Relaxed crystal structures

AlSCl (Pnma), relaxed in r2SCAN+rVV10:
{"group": "Pnma", "cell": {"a": 6.35, "b": 3.661, "c": 12.506}, "sites": [["Al", "4c", 0.8755, 0.25, 0.0725], ["S", "4c", 0.9224, 0.25, 0.889], ["Cl", "4c", 0.5675, 0.25, 0.1321]]}

GaSCl (Pnma), relaxed in r2SCAN+rVV10:
{"group": "Pnma", "cell": {"a": 6.319, "b": 3.672, "c": 12.426}, "sites": [["Ga", "4c", 0.8661, 0.25, 0.0729], ["S", "4c", 0.9267, 0.25, 0.886], ["Cl", "4c", 0.5486, 0.25, 0.1314]]}

GaSBr (Pnma), relaxed in r2SCAN+rVV10:
{"group": "Pnma", "cell": {"a": 6.547, "b": 3.707, "c": 12.988}, "sites": [["Ga", "4c", 0.8765, 0.25, 0.0729], ["S", "4c", 0.9208, 0.25, 0.893], ["Br", "4c", 0.5542, 0.25, 0.1384]]}

GaSCl (Pnma), relaxed in r2SCAN+rVV10:
{"group": "Pnma", "cell": {"a": 7.195, "b": 3.635, "c": 11.771}, "sites": [["Ga", "4c", 0.0554, 0.25, 0.1008], ["S", "4c", 0.7951, 0.25, 0.9778], ["Cl", "4c", 0.9971, 0.25, 0.2784]]}

GaSCl (Pmn21), relaxed in r2SCAN+rVV10:
{"group": "Pmn2_1", "cell": {"a": 3.66, "b": 6.379, "c": 12.164}, "sites": [["Ga", "2a", 0, 0.6957, 0.0729], ["Ga", "2a", 0, 0.0337, 0.4249], ["S", "2a", 0, 0.7611, 0.8819], ["S", "2a", 0, 0.0975, 0.6154], ["Cl", "2a", 0, 0.3773, 0.1256], ["Cl", "2a", 0, 0.7216, 0.3611]]}

HgCl2 (Pnma), relaxed in r2SCAN:
{"group": "Pnma", "cell": {"a": 12.873, "b": 6.018, "c": 4.362}, "sites": [["Hg", "4c", 0.1273, 0.25, 0.0543], ["Cl", "4c", 0.2671, 0.25, 0.384], ["Cl", "4c", 0.4896, 0.25, 0.7822]]}
